Relaxed structures: AlAs0.8125Sb0.1875/AlAs0.6875Sb0.3125 on AlAs0.8125Sb0.1875(110)

Each layer is strained to the substrate's lattice, and an alloy is one quasirandom cell.

Bulk AlAs0.6875Sb0.3125, strained in its (110) plane (16 Al, 11 As and 5 Sb atoms), relaxed in r2SCAN+rVV10:
32
Lattice="8.1445 0 0 0 11.518 0 0 0 8.2921" pbc="T T T"
Al 3.977 0.097 1.043
Al 0.002 5.71 1.045
As 2.033 4.31 1.068
As 6.111 4.312 1.069
Al 4.071 5.656 1.143
As 2.045 10.071 1.083
Sb 6.103 10.073 1.073
Al 0.1 0.029 1.158
Al 2.044 8.535 3.021
As 0.014 1.54 3.078
As 4.056 1.52 3.091
Al 2.03 2.922 3.106
Al 6.113 2.902 3.091
As 0.022 7.099 3.095
As 4.047 7.106 3.092
Al 6.097 8.438 3.103
Al 0.001 0.13 5.052
As 2.033 4.308 5.148
As 6.11 4.312 5.148
Al 4.057 5.677 5.07
Sb 6.097 10.07 5.142
Al 4.063 0.192 5.184
Al 0.018 5.729 5.175
Sb 2.041 10.064 5.156
Sb 0.009 1.505 7.275
As 4.053 1.522 7.28
Al 2.124 3.021 7.256
Al 6.011 3 7.27
As 0.033 7.088 7.272
Sb 4.055 7.115 7.267
Al 6.227 8.552 7.257
Al 1.934 8.647 7.364

A superlattice of the two layers (64 Al, 48 As and 16 Sb atoms), relaxed in r2SCAN:
128
Lattice="8.1445 0 0 0 11.518 0 0 0 32.8824" pbc="T T T"
As 2.034 4.316 1.035
As 6.11 4.319 0.979
Al 0.004 5.717 0.995
As 2.04 10.079 0.996
Al 4.066 11.515 0.974
As 6.106 10.08 1.056
Al 0.008 11.454 1.137
Al 4.07 5.665 1.15
Al 6.115 2.809 2.906
Al 2.041 8.577 2.928
As 4.052 1.463 2.978
Al 2.033 2.899 3.038
As 0.018 7.166 2.991
Al 6.103 8.544 2.971
As 0.023 1.465 3.062
As 4.053 7.17 3.076
Al 0 0.169 5.141
Al 4.073 0.171 5.085
As 2.035 4.307 5.1
Sb 6.107 4.304 5.073
Al 0.096 5.825 5.085
Al 3.974 5.822 5.136
Sb 2.035 10.068 5.094
Sb 6.109 10.069 5.101
As 0.019 1.47 7.221
As 4.052 1.464 7.188
Al 6.107 2.825 7.247
Al 2.036 2.905 7.162
As 0.016 7.157 7.18
As 4.056 7.161 7.21
Al 6.108 8.548 7.233
Al 2.036 8.571 7.255
As 2.036 4.313 9.176
As 6.107 4.318 9.183
Al 0.006 5.705 9.176
Al 4.065 5.703 9.188
As 2.035 10.075 9.181
As 6.108 10.074 9.157
Al 0.013 11.484 9.186
Al 4.058 11.487 9.173
Al 6.108 2.821 11.117
Al 2.036 8.575 11.108
Al 6.108 8.561 11.089
As 0.016 1.46 11.161
As 4.055 1.456 11.165
Al 2.036 2.891 11.181
As 0.013 7.166 11.164
As 4.059 7.168 11.164
As 2.036 4.308 13.224
Al 0.104 5.818 13.248
Al 3.966 5.818 13.234
Sb 6.108 10.072 13.222
Al 0.001 0.175 13.259
Al 4.07 0.176 13.277
Sb 6.107 4.308 13.286
Sb 2.035 10.071 13.273
As 0.04 1.502 15.33
Al 2.035 2.948 15.303
As 0.044 7.133 15.348
As 4.027 7.137 15.316
Al 6.108 8.458 15.282
As 4.032 1.499 15.368
Al 2.036 8.593 15.44
Al 6.11 2.828 15.462
Al 0.105 0.065 17.33
As 2.037 4.315 17.35
Al 4.067 5.699 17.309
Sb 6.109 10.071 17.339
Al 3.97 0.071 17.393
As 6.108 4.321 17.405
Al 0.006 5.705 17.366
As 2.038 10.071 17.403
As 0.013 1.543 19.302
As 4.051 7.101 19.316
Al 2.041 8.535 19.329
As 4.059 1.527 19.411
Al 2.035 2.931 19.396
Al 6.109 2.917 19.418
As 0.019 7.101 19.407
Al 6.101 8.45 19.389
Al 0.003 0.137 21.291
Al 4.058 5.687 21.324
As 2.034 4.315 21.439
Sb 6.099 10.076 21.436
Al 4.063 0.197 21.493
As 6.11 4.323 21.461
Al 0.017 5.735 21.479
Sb 2.041 10.071 21.453
Sb 0.008 1.5 23.535
Al 2.12 3.023 23.547
Sb 4.057 7.125 23.532
As 4.052 1.529 23.581
Al 6.013 3.001 23.565
As 0.034 7.097 23.572
Al 6.231 8.564 23.559
Al 1.933 8.655 23.656
Al 3.978 0.102 25.628
As 6.112 4.321 25.642
Al 0.002 5.716 25.629
Al 0.1 0.038 25.729
As 2.033 4.318 25.65
Al 4.071 5.665 25.708
As 2.044 10.078 25.661
Sb 6.103 10.074 25.682
Al 2.046 8.538 27.591
As 4.055 1.532 27.665
As 0.019 1.551 27.65
Al 2.033 2.941 27.697
Al 6.112 2.909 27.655
As 0.024 7.102 27.676
As 4.044 7.102 27.671
Al 6.096 8.436 27.718
Al 0 0.133 29.621
Al 4.068 0.193 29.744
As 6.111 4.32 29.698
Al 4.063 5.689 29.667
Sb 2.042 10.069 29.714
As 2.033 4.313 29.759
Al 0.009 5.744 29.758
Sb 6.1 10.07 29.765
As 4.077 1.493 31.845
Al 2.128 2.978 31.848
Al 6.014 2.997 31.794
As 8.142 7.127 31.845
Sb 8.137 1.476 31.87
Sb 4.08 7.142 31.868
Al 1.932 8.631 31.908
Al 6.218 8.647 31.957
